Relaxed structures: Mg3Pt on amorphous Al2O3

The learned potential PET-MAD made the oxide and the electrode by melting and quenching. DFT then relaxed the atoms toward forces of 0.1 eV/Å.

A periodic stack of oxide and electrode (Al58Mg43O87Pt14), relaxed in r2SCAN:
202
Lattice="10.5 0 0 0 10.5 0 0 0 26.7237" pbc="T T T"
O 7.748 8.385 0.065
Al 10.118 3.211 0.46
O 2.058 5.725 0.493
O 7.183 5.602 0.593
Al 0.434 6.23 0.678
O 4.344 4.578 1.147
O 4.487 1.73 1.151
O 1.381 3.021 1.185
O 2.583 9.247 1.153
O 9.36 1.812 1.337
O 10.018 4.813 1.349
O 6.79 3.122 1.352
O 6.866 0.22 1.497
Al 5.038 10.461 1.49
Al 10.307 0.289 1.657
Al 7.443 9.018 1.73
Al 5.114 3.157 1.937
Al 2.975 5.419 1.922
O 0.43 7.523 1.912
O 5.636 8.682 1.896
Al 7.675 1.695 1.96
Al 7.234 5.835 2.33
O 9.211 9.527 2.316
Al 1.951 8.282 2.388
O 1.22 0.891 2.551
O 7.946 7.425 2.573
O 3.22 7.061 2.68
Al 1.512 2.69 2.994
Al 9.68 4.588 3.08
O 5.697 6.098 3.145
Al 4.869 7.653 3.058
Al 9.58 7.819 3.101
O 4.278 0.065 3.165
O 2.359 4.458 3.337
O 7.955 4.527 3.299
O 7.586 1.813 3.644
O 5.341 3.448 3.678
Al 2.567 0.279 3.778
O 10.439 3.177 3.786
O 10.012 6.096 3.788
O 1.533 9.254 3.85
O 2.312 1.935 4.452
Al 7.204 3.274 4.482
Al 5.261 5.007 4.466
O 5.052 8.385 4.667
O 9.767 8.218 4.848
Al 4.984 10.178 4.789
Al 2.447 5.048 5.079
O 9.663 0.518 5.154
O 3.968 5.975 5.155
Al 0.248 9.602 5.154
Al 9.972 2.266 5.27
O 3.349 10.336 5.445
Al 10.08 6.554 5.479
O 6.547 4.642 5.576
O 6.278 0.364 5.739
O 8.33 2.676 5.874
O 1.086 5.75 5.927
Al 4.556 7.403 6.085
Al 8.021 0.698 6.192
Al 2.423 2.151 6.29
O 2.965 3.873 6.285
O 0.636 2.583 6.533
O 8.832 6.203 6.607
O 0.981 9.474 6.701
Al 7.167 5.664 6.965
O 5.948 6.962 7.01
O 3.353 8.073 7.121
Al 2.721 9.776 7.06
Mg 1.143 4.378 7.514
Mg 5.651 0.852 7.712
Mg 8.063 3.033 7.997
Mg 4.194 3.648 7.981
Mg 10.3 9.321 8.316
Pt 3.15 1.168 8.465
Pt 8.3 0.455 8.647
Mg 0.392 1.774 8.586
Mg 9.422 6.407 8.586
Mg 2.591 7.197 8.742
Mg 5.95 7.617 8.929
Pt 10.103 4.12 9.7
Pt 5.863 2.658 9.798
Pt 2.296 3.413 9.819
Mg 7.242 4.937 9.934
Pt 8.257 8.363 10.045
Mg 2.719 9.7 10.293
Pt 0.517 7.968 10.431
Mg 6.222 0.023 10.525
Mg 8.423 2.33 10.797
Mg 4.505 4.823 10.793
Pt 4.084 7.426 10.905
Mg 1.704 5.662 10.964
Mg 3.788 1.731 11.309
Mg 9.627 10.308 11.31
Mg 9.258 5.984 11.49
Mg 6.531 7.977 11.905
Mg 0.563 3.133 12.046
Mg 6.303 3.026 12.525
Mg 2.127 8.062 12.634
Pt 4.37 9.754 12.578
Pt 6.805 5.536 12.799
Mg 9.845 8.074 13.148
Mg 6.921 0.154 13.434
Pt 0.8 5.704 13.374
Mg 1.629 0.425 13.473
Pt 9.307 1.597 13.488
Mg 2.946 4.121 13.473
Mg 4.524 6.769 13.551
Mg 9.014 4.34 13.898
Mg 4.261 1.543 14.221
Mg 7.476 7.054 14.976
Mg 5.664 4.41 15.25
Mg 4.454 9.381 15.187
Mg 9.245 9.993 15.306
Mg 0.611 2.471 15.351
Mg 7.852 2.211 15.658
Pt 9.981 7.38 15.685
Mg 1.691 5.771 15.791
Mg 1.489 8.956 15.867
Pt 2.747 0.762 16.268
Mg 9.425 5.046 17.002
Mg 5.236 1.392 17.074
Mg 2.647 3.144 17.525
Mg 10.048 7.78 18.174
Mg 3.231 9.638 18.197
Mg 7.363 3.188 18.717
O 2.481 3.808 19.427
O 3.984 8.543 19.638
Al 9.235 4.909 19.824
O 7.39 4.755 20.078
O 7.065 9.87 20.129
O 8.251 2.144 20.164
Al 2.692 5.357 20.248
O 9.717 8.247 20.159
Al 5.548 8.959 20.278
O 6.569 7.448 20.379
O 1.928 6.97 20.511
O 10.47 3.615 20.578
Al 1.69 2.834 20.671
Al 8.061 8.467 20.675
O 0.73 1.263 20.819
O 4.354 5.511 20.847
Al 6.142 5.75 20.779
Al 7.293 0.933 20.957
Al 0.302 7.292 21.214
Al 9.66 2.013 21.268
O 9.828 5.831 21.323
Al 3.291 8.161 21.279
O 5.837 1.417 21.72
O 4.816 9.312 21.842
O 2.843 1.887 21.851
O 2.025 4.612 21.918
O 2.101 9.33 21.912
O 8.778 0.514 21.961
Al 1.687 0.541 22.088
Al 0.173 4.541 22.271
O 7.972 8.438 22.443
Al 4.464 2.035 22.555
O 6.429 5.793 22.598
Al 3.583 5.242 22.75
O 3.481 7.103 22.729
O 10.219 2.868 22.84
O 4.736 3.757 22.911
O 0.447 7.511 23.023
Al 6.884 7.358 23.329
Al 5.367 9.964 23.404
Al 8.626 9.985 23.41
Al 6.31 4.281 23.584
Al 1.52 8.823 23.555
O 0.958 0.06 23.68
O 7.683 3.161 23.656
O 6.976 0.003 23.876
O 10.051 5.111 23.921
O 4.473 0.935 24.004
O 5.535 8.259 24.056
Al 9.693 6.855 24.315
Al 9.477 3.416 24.374
Al 7.449 1.578 24.516
O 3.483 5.543 24.523
O 9.445 8.839 24.488
O 9.126 1.038 24.631
Al 4.019 7.31 24.552
O 7.825 6.723 24.677
O 2.706 8.608 24.895
Al 0.315 0.778 25.237
O 5.965 4.562 25.295
O 0.468 2.658 25.582
O 6.404 2.087 25.779
O 3.642 3.084 25.764
Al 4.716 1.551 25.883
O 2.064 0.786 25.97
O 8.764 3.62 26.028
Al 4.29 4.915 25.99
O 4.971 6.788 26.068
O 10.204 7.085 26.057
Al 6.776 6.927 26.186
Al 9.401 8.71 26.226
Al 2.926 9.761 26.295
Al 2.127 2.505 26.398
O 4.601 10.293 26.412
Al 7.083 3.864 26.5
O 10.339 10.155 26.67

A periodic stack of oxide and electrode (Al58Mg43O87Pt14), relaxed in r2SCAN:
202
Lattice="10.5 0 0 0 10.5 0 0 0 27.1773" pbc="T T T"
Al 2.932 6.238 0.116
O 6.306 3.642 0.315
Al 0.53 0.859 0.472
Al 5.94 1.942 0.54
O 3.623 4.466 0.473
O 9.117 5.007 0.489
O 6.358 6.127 0.497
O 4.178 1.615 0.609
Al 3.685 10.368 0.707
O 1.862 10.154 0.816
Al 3.008 2.909 0.943
O 1.252 6.299 0.975
Al 1.244 8.226 1.016
Al 7.425 4.841 1.081
Al 5.81 7.809 1.053
O 9.899 8.363 1.26
O 4.127 7.036 1.378
O 5.087 9.649 1.541
Al 10.257 5.699 1.666
O 10.421 1.529 1.987
O 6.413 1.479 2.176
O 6.79 8.102 2.53
O 8.341 10.086 2.65
O 2.554 2.742 2.667
O 7.603 4.229 2.728
O 9.025 6.486 2.717
O 2.043 8.139 2.655
Al 6.499 10.172 2.654
O 0.418 4.478 2.768
Al 0.773 2.77 2.946
Al 8.654 8.28 2.876
Al 3.438 6.954 3.03
Al 6.804 2.764 3.348
Al 9.48 0.789 3.426
O 2.918 5.358 3.624
Al 8.263 5.378 4.002
O 8.155 1.905 4.128
O 5.26 3.33 4.101
Al 3.343 3.589 4.123
Al 1.382 8.715 4.157
O 0.014 9.864 4.239
Al 1.094 5.334 4.34
O 4.416 7.696 4.32
Al 6.276 7.873 4.319
O 0.17 1.964 4.371
O 6.117 9.832 4.372
O 6.682 6.112 4.529
O 8.187 8.166 4.654
O 9.823 5.313 4.889
O 1.228 7.091 4.93
O 1.773 3.845 5.157
O 2.579 9.508 5.15
O 3.683 2.104 5.5
O 7.706 4.107 5.697
Al 8.332 2.335 5.902
Al 0.768 2.581 5.937
Al 5.279 2.847 5.872
Al 3.057 0.52 5.988
Al 3.882 8.351 6.011
Al 0.007 10.31 6.038
Al 6.198 10.379 6.046
O 6.54 1.645 6.234
Al 6.567 5.508 6.222
O 9.091 0.743 6.421
Al 8.457 8.07 6.384
O 1.371 0.944 6.476
Al 9.399 5.006 6.587
O 4.5 10.091 6.574
O 9.811 3.234 6.686
Al 1.004 7.285 6.735
O 10.218 8.61 6.659
O 5.268 4.367 6.773
O 8.113 6.357 6.892
O 7.291 9.321 7.05
O 2.636 7.753 7.206
O 0.321 5.807 7.372
Mg 8.47 0.176 8.259
Mg 4.274 4.401 8.51
Mg 6.043 8.468 8.486
Mg 1.01 5.144 9.165
Mg 3.112 7.683 9.202
Mg 4.066 1.121 9.742
Mg 9.986 8.803 10.088
Pt 2.637 3.271 10.182
Mg 7.779 3.288 10.513
Mg 0.153 2.028 10.56
Pt 4.792 9.23 10.641
Mg 6.987 0.236 10.8
Pt 1.277 7.094 11.076
Mg 2.154 9.651 11.333
Mg 9.408 5.944 11.374
Mg 4.851 3.946 11.579
Mg 6.396 7.209 11.561
Mg 2.023 4.853 12.283
Mg 2.599 1.869 12.423
Pt 8.482 1.655 12.495
Pt 7.28 4.88 12.519
Mg 3.596 7.593 12.505
Mg 4.729 10.361 13.106
Mg 10.481 0.26 13.153
Mg 7.726 9.852 13.528
Mg 0.633 7.857 13.642
Mg 9.477 3.818 13.738
Mg 6.392 2.548 13.822
Pt 2.27 10.134 14.022
Pt 3.76 3.448 14.103
Mg 8.204 6.774 14.112
Pt 5.78 8.14 14.121
Mg 5.308 5.529 14.274
Mg 1.723 2.15 15.404
Mg 2.017 5.164 15.377
Mg 3.496 8.07 15.441
Mg 9.009 1.342 15.497
Pt 8.926 8.861 15.647
Mg 6.095 10.278 15.91
Pt 10.331 3.888 16.259
Mg 7.654 4.226 16.302
Mg 4.698 2.689 16.441
Mg 0.9 9.345 16.355
Pt 3.383 0.223 16.454
Mg 6.717 7.434 16.55
Mg 9.851 6.593 16.76
Pt 7.217 1.745 17.335
Pt 1.795 6.923 17.575
Mg 4.201 5.642 17.76
Mg 3.485 8.748 18.092
Mg 8.587 10.065 18.157
Mg 1.554 4.436 18.349
Mg 9.366 2.899 18.4
Mg 2.211 1.357 18.485
Mg 5.114 0.816 18.605
Pt 3.837 3.354 19.04
Mg 6.409 3.439 19.036
O 1.491 0.254 20.022
Al 0.911 6.853 19.988
O 3.887 8.949 19.957
O 10.47 2.7 20.077
O 9.389 10.155 20.163
O 6.611 6.893 20.439
Al 10.477 0.996 20.567
O 1.432 5.217 20.606
Al 5.078 7.825 20.7
O 9.671 7.229 20.842
Al 2.44 9.51 20.817
O 6.583 3.629 20.923
O 4.389 6.201 21.085
Al 3.175 4.812 21.279
O 1.812 7.882 21.326
Al 0.702 3.733 21.365
Al 5.901 5.207 21.422
Al 9.573 8.939 21.406
Al 7.992 6.942 21.497
O 2.349 3.253 21.912
O 5.394 9.118 21.924
O 7.219 0.937 22.084
O 8.041 8.577 22.25
O 10.28 1.338 22.337
Al 6.098 2.5 22.287
O 2.628 10.359 22.393
O 4.889 4.105 22.649
O 10.241 4.361 22.627
O 7.243 5.752 22.589
Al 6.868 9.803 22.705
O 0.025 9.353 22.818
O 4.657 1.418 22.895
Al 8.598 1.616 23.034
Al 2.278 7.264 22.968
O 2.942 5.666 23.075
Al 4.303 9.986 23.083
Al 3.242 2.457 23.201
Al 1.073 0.28 23.349
O 7.504 3.009 23.432
O 0.725 6.966 23.884
O 3.38 8.423 23.859
Al 7.389 4.685 24.003
Al 0.01 5.326 23.993
O 1.797 1.714 24.136
Al 4.189 4.986 24.227
O 5.866 9.845 24.198
O 8.618 0.514 24.37
Al 10.485 8.526 24.41
O 3.37 3.462 24.736
O 8.88 5.172 24.824
O 1.266 9.713 24.907
O 5.92 4.819 24.992
Al 1.798 2.963 25.388
O 0.702 4.362 25.4
Al 2.779 8.93 25.447
O 9.334 8.141 25.575
O 3.951 6.001 25.807
Al 5.964 9.875 25.933
Al 8.465 1.117 25.968
Al 9.566 4.234 26.152
O 4.154 9.809 26.23
O 9.134 2.625 26.313
O 6.713 0.926 26.491
Al 5.255 5.005 26.684
O 2.256 7.883 26.725
O 9.536 0.083 26.971
O 6.959 8.774 26.993
Al 8.867 8.888 27.023
O 1.622 2.293 27.07

A periodic stack of oxide and electrode (Al58Mg43O87Pt14), relaxed in r2SCAN:
202
Lattice="10.5 0 0 0 10.5 0 0 0 27.4456" pbc="T T T"
O 4.616 2.114 0.111
O 3.99 5.048 0.066
O 6.796 3.774 0.237
O 10.267 7.051 0.222
O 5.966 10.019 0.335
Al 5.858 8.307 0.362
Al 5.12 3.785 0.539
O 0.469 1.366 0.638
Al 0.658 3.135 0.838
O 7.562 7.784 0.807
Al 2.478 5.056 1.009
Al 5.773 1.023 1.073
O 4.41 7.97 1.272
O 0.615 9.25 1.263
Al 7.942 3.269 1.412
O 7.485 1.511 1.645
O 2.248 3.395 1.711
O 9.682 3.636 1.691
Al 0.382 7.542 1.942
Al 0.928 0.309 2.024
O 1.769 6.338 1.992
O 4.812 3.865 2.352
O 4.849 1.237 2.604
O 9.327 6.626 2.644
Al 7.756 7.474 2.579
Al 8.26 0.427 2.825
O 2.424 0.809 2.768
Al 3.426 2.568 2.786
O 7.626 4.335 2.789
O 6.17 6.63 2.814
Al 4.585 7.482 2.893
O 10.032 0.488 3.067
O 7.721 9.227 3.118
Al 6.016 4.882 3.18
Al 9.407 4.856 3.21
Al 3.882 0.061 3.478
O 0.648 4.815 3.798
Al 1.825 6.226 3.833
O 3.692 6.245 3.793
O 0.94 7.816 3.825
O 4.477 8.946 3.933
O 8.069 1.08 4.444
O 2.928 3.155 4.497
Al 10.072 0.7 4.859
O 7.699 7.321 4.911
Al 7.763 9.038 4.936
O 8.781 4.652 4.996
O 5.947 4.973 4.96
O 3.829 0.751 5.073
O 0.074 2.396 5.132
Al 1.303 3.81 5.119
Al 0.362 8.594 5.327
O 9.356 9.558 5.374
O 1.121 10.258 5.431
O 2.211 5.699 5.614
Al 4.047 5.811 5.576
Al 7.544 5.77 5.605
Al 4.868 8.89 5.751
O 6.442 9.898 5.802
Al 7.059 1.181 5.864
Al 3.874 2.421 5.878
O 5.714 2.324 6.016
Al 9.437 3.411 6.12
O 4.88 7.2 6.236
Al 2.597 0.187 6.263
Al 5.922 3.993 6.527
O 0.221 7.417 6.599
O 0.396 4.325 6.671
O 4.193 4.28 6.692
O 3.484 9.293 6.744
O 8.348 2.122 6.769
O 2.786 1.737 7.102
Al 1.172 5.966 7.149
O 7.224 4.965 7.165
Mg 3.708 8.116 8.32
Mg 10.221 8.091 8.46
Mg 8.741 1.567 8.616
Mg 3.2 1.445 9.003
Mg 3.66 4.824 8.959
Mg 7.278 4.832 9.162
Pt 1.739 6.727 9.48
Mg 0.073 4.698 9.792
Pt 4.613 9.961 10.132
Mg 6.606 7.858 10.232
Mg 1.765 9.529 10.23
Mg 5.944 2.122 10.412
Pt 8.639 3.058 10.614
Pt 3.47 3.03 10.939
Pt 5.407 5.497 10.99
Mg 9.044 10.192 10.97
Mg 0.65 2.077 11.323
Mg 3.799 7.911 11.569
Mg 2.534 5.354 11.708
Mg 0.318 7.447 11.822
Mg 8.001 5.312 11.953
Mg 6.222 9.924 12.305
Mg 3.347 0.647 12.357
Pt 8.315 8.083 12.408
Pt 0.628 10.248 12.572
Mg 7.993 2.161 12.979
Mg 4.831 3.853 13.085
Pt 2.131 3.215 13.243
Mg 6.04 7.005 13.166
Pt 1.437 6.008 14.046
Mg 10.269 3.985 14.207
Mg 1.888 8.622 14.186
Pt 4.537 8.989 14.195
Mg 8.998 9.917 14.333
Mg 9.378 6.86 14.526
Mg 1.431 1.202 14.757
Mg 6.172 0.453 15.121
Mg 3.803 6.602 15.105
Mg 6.846 4.692 15.271
Mg 2.855 3.745 15.635
Mg 8.303 2.26 16.001
Mg 6.44 8.079 16.034
Pt 9.201 5.068 16.439
Mg 1.056 6.393 16.63
Mg 3.576 9.877 16.563
Pt 4.767 5 16.945
Pt 8.158 10.074 16.922
Pt 2.335 1.692 17.253
Mg 0.291 10.291 17.285
Mg 0.262 3.268 17.441
Mg 5.412 2.463 17.48
Mg 8.938 7.566 17.955
Mg 7.211 4.951 18.206
Mg 4.438 7.047 18.437
Mg 3.005 3.952 18.652
Mg 6.165 9.744 18.66
Mg 8.357 1.403 18.768
O 3.779 7.306 20.309
O 8.763 2.361 20.438
O 2.176 4.613 20.41
Al 7.375 3.457 20.482
O 5.432 9.847 20.551
Al 2.381 6.324 20.799
O 0.942 7.285 20.755
O 0.806 1.923 21.197
Al 4.178 8.791 21.22
O 2.597 9.751 21.2
O 6.043 2.347 21.304
Al 8.732 6.234 21.317
Al 1.035 8.865 21.402
O 10.241 10.053 21.4
Al 6.259 0.553 21.544
O 3.209 2.269 21.463
Al 9.6 1.366 21.627
Al 1.74 3.373 21.564
O 7.956 0.338 21.831
Al 2.148 0.862 21.76
O 7.667 4.784 21.761
O 8.167 7.807 21.791
Al 4.627 3.028 22.099
Al 8.764 9.328 22.216
O 4.85 4.79 22.265
O 2.539 6.232 22.604
O 9.845 5.953 22.83
O 4.525 8.192 22.884
Al 6.49 4.731 23.038
O 5.518 0.319 23.116
O 0.971 8.457 23.146
Al 4.261 6.336 23.234
Al 0.94 6.709 23.236
O 9.723 2.071 23.311
O 1.623 0.581 23.436
O 1.679 3.506 23.379
O 6.818 3.187 23.832
O 4.393 2.76 23.854
O 6.107 6.212 23.887
O 9.221 9.605 23.924
Al 0.892 2.018 24.296
Al 4.96 9.466 24.315
Al 0.499 9.82 24.252
Al 5.772 1.637 24.365
Al 8.421 2.628 24.393
Al 3.075 3.729 24.524
Al 9.439 5.613 24.568
O 3.701 5.419 24.814
O 0.601 6.157 24.934
O 6.676 8.978 24.891
O 7.484 1.219 25.08
O 9.135 4.028 25.116
Al 6.765 7.224 25.12
Al 8.103 10.077 25.218
O 4.669 0.542 25.333
O 0.128 0.855 25.426
O 3.928 8.379 25.389
O 8.452 6.87 25.531
O 2.39 2.493 25.62
O 0.951 8.99 25.776
Al 4.044 6.451 26.273
Al 3.471 1.253 26.401
Al 2.578 8.793 26.417
O 5.732 6.994 26.534
Al 0.908 6.243 26.628
O 9.033 9.584 26.678
O 2.456 7.032 26.9
Al 0.358 10.363 26.905
Al 8.86 7.852 27.046
O 2.522 10.437 27.071
O 1.13 4.623 27.325

A periodic stack of oxide and electrode (Al58Mg43O87Pt14), relaxed in r2SCAN:
202
Lattice="10.5 0 0 0 10.5 0 0 0 27.5039" pbc="T T T"
Al 2.095 8.084 0.02
Al 4.194 1.027 0.205
O 5.045 2.571 0.168
Al 9.829 5.066 0.416
O 6.169 7.361 0.364
O 5.566 10.251 0.535
Al 2.604 5.453 0.592
O 9.305 3.353 0.684
Al 4.897 8.595 0.72
Al 10.303 9.504 0.692
Al 6.604 3.015 0.815
O 8.628 6.142 0.89
Al 7.283 10.371 0.941
O 10.382 0.685 1.081
O 7.607 1.587 1.074
O 0.925 5.01 1.116
O 3.042 7.042 1.345
O 1.64 9.295 1.32
Al 7.064 6.21 1.508
Al 1.724 0.732 1.641
O 6.211 4.585 1.721
Al 9.431 1.965 1.861
O 9.97 8.417 2.007
O 3.531 1.186 2.066
O 3.068 4.478 2.204
O 4.578 8.785 2.471
O 0.861 2.391 2.559
Al 1.335 4.122 2.645
O 7.356 9.566 2.586
Al 4.72 4.635 2.803
Al 3.55 7.416 2.965
O 7.438 6.961 3.108
Al 8.6 8.326 3.076
Al 0.839 8.87 3.176
O 1.332 0.052 3.395
O 8.725 1.688 3.425
O 4.849 6.287 3.41
Al 5.783 9.536 3.522
Al 4.164 1.812 3.612
O 5.643 0.751 3.92
O 2.108 7.777 3.917
O 5.013 3.369 3.969
O 0.449 4.557 4.035
Al 1.103 1.568 4.235
O 9.86 8.573 4.335
Al 7.405 1.223 4.449
Al 6.298 6.793 4.485
O 2.717 2.316 4.621
O 5.816 8.446 4.878
O 2.824 5.486 5.434
O 7.068 2.548 5.536
O 6.333 5.399 5.499
O 7.893 10.389 5.549
Al 2.057 7.017 5.598
O 0.248 1.241 5.691
Al 5.748 3.736 5.737
Al 0.07 4.799 5.701
Al 2.787 3.786 5.843
O 8.017 7.261 5.95
Al 9.662 7.84 5.908
O 0.363 6.56 6
Al 9.416 0.289 6.325
O 8.965 4.582 6.417
O 1.143 3.599 6.57
Mg 6.792 8.799 6.635
O 4.287 3.536 6.711
O 2.457 8.315 6.731
Al 8.109 3.088 6.881
Al 7.46 5.758 6.989
O 10.111 9.232 6.964
O 9.102 1.73 7.413
O 6.763 4.014 7.527
Al 0.46 2.167 7.574
Al 1.335 9.279 7.807
O 1.439 0.622 8.035
Mg 3.875 7.808 8.165
Mg 5.048 4.417 8.492
Pt 6.474 6.984 8.954
Mg 9.108 8.047 9.241
Mg 2.704 1.793 9.28
Mg 0.966 5.547 9.401
Mg 6.623 9.62 9.69
Pt 0.287 3.007 9.989
Mg 8.475 4.896 10.049
Pt 1.41 8.114 9.955
Mg 0.633 0.175 10.199
Mg 8.423 1.654 10.189
Mg 3.611 9.759 10.69
Mg 3.457 6.744 10.857
Mg 5.161 2.042 11.098
Mg 2.669 3.871 11.248
Mg 6.001 5.358 11.311
Pt 8.937 9.713 11.351
Mg 10.095 7.233 11.854
Pt 2.449 1.238 12.086
Pt 7.366 3.21 12.061
Mg 10.435 4.373 12.287
Mg 7.083 8.004 12.255
Mg 10.246 1.391 12.642
Mg 1.665 8.98 12.61
Mg 7.321 0.668 12.944
Pt 8.259 5.679 12.945
Pt 2.043 5.977 12.988
Mg 4.229 7.645 13.713
Mg 4.263 0.367 13.785
Mg 5.376 3.531 13.906
Mg 2.251 3.237 13.966
Mg 9.098 9.143 14.208
Mg 8.374 3.506 14.532
Pt 6.295 9.186 14.64
Mg 1.404 0.349 14.769
Mg 10.444 6.335 14.764
Pt 9.276 1.142 15.215
Mg 7.369 6.682 15.207
Pt 1.978 8.167 15.213
Mg 2.865 5.588 15.565
Mg 6.556 1.125 15.752
Pt 3.77 3.15 16.11
Mg 4.262 8.921 16.352
Mg 1.25 2.362 16.972
Mg 6.098 3.959 16.972
Pt 9.401 7.453 17.038
Mg 10.125 9.971 17.013
Mg 7.289 9.002 17.151
Pt 2.158 10.266 17.27
Mg 8.742 2.206 17.574
Mg 4.239 1.162 17.769
Mg 1.464 7.826 17.899
Mg 8.633 5.139 17.987
Mg 3.402 4.076 18.563
Al 0.497 4.043 19.433
Al 9.733 7.128 19.485
Mg 1.27 0.44 19.66
O 2.041 4.958 19.721
O 9.771 5.347 19.68
O 0.847 7.86 19.886
O 9.89 0.248 20.626
O 0.965 2.563 20.574
O 4.022 3.569 20.661
O 8.703 7.777 20.952
O 6.847 5.386 21.098
O 2.487 0.593 21.287
Al 2.686 5.056 21.349
Al 9.993 1.86 21.351
Al 2.798 2.331 21.437
O 8.792 3.07 21.409
Al 5.322 4.521 21.449
Al 1.512 7.89 21.477
Al 9.336 9.366 21.562
O 4.237 5.873 21.931
Al 7.496 6.852 21.916
O 3.087 8.536 21.977
Al 7.821 4.227 22.131
O 1.605 6.257 22.144
O 0.351 8.868 22.423
O 2.31 3.696 22.501
O 6.222 3.442 22.599
O 6.19 7.851 22.602
Al 3.184 10.283 22.688
Al 4.379 7.53 22.769
O 8.122 9.834 22.774
O 3.886 1.758 22.992
O 10.099 1.479 23.103
O 8.263 5.703 23.161
Al 6.498 9.505 23.543
O 4.713 9.76 23.452
Al 5.555 2.124 23.671
Al 1.274 5.677 23.766
O 10.494 4.468 23.919
Al 8.698 0.694 24.026
O 6.838 0.932 24.054
Al 3.088 3.319 24.086
Al 0.561 8.907 24.182
Al 0.109 2.735 24.269
O 0.26 7.055 24.405
O 2.044 10 24.359
O 2.735 5.045 24.519
O 3.823 7.558 24.495
Al 9.32 5.878 24.668
O 9.599 9.768 24.834
O 1.768 2.319 24.867
O 4.72 3.182 24.862
Al 4.363 9.226 25.246
O 9.205 2.146 25.271
O 6.167 8.775 25.275
Al 2.401 0.821 25.637
O 5.513 5.815 25.63
Al 3.611 6.118 25.64
O 8.288 7.174 25.578
O 4.131 0.473 25.806
Al 6.543 7.178 26.022
Al 9.155 8.622 26.111
O 9.499 4.845 26.162
Al 5.237 4.025 26.334
Al 8.689 3.29 26.478
O 2.133 6.551 26.641
O 7.006 3.686 26.695
O 0.364 8.591 26.754
O 3.719 8.668 26.907
O 3.802 4.801 27.007
O 2.337 1.015 27.404
O 8.512 9.514 27.49
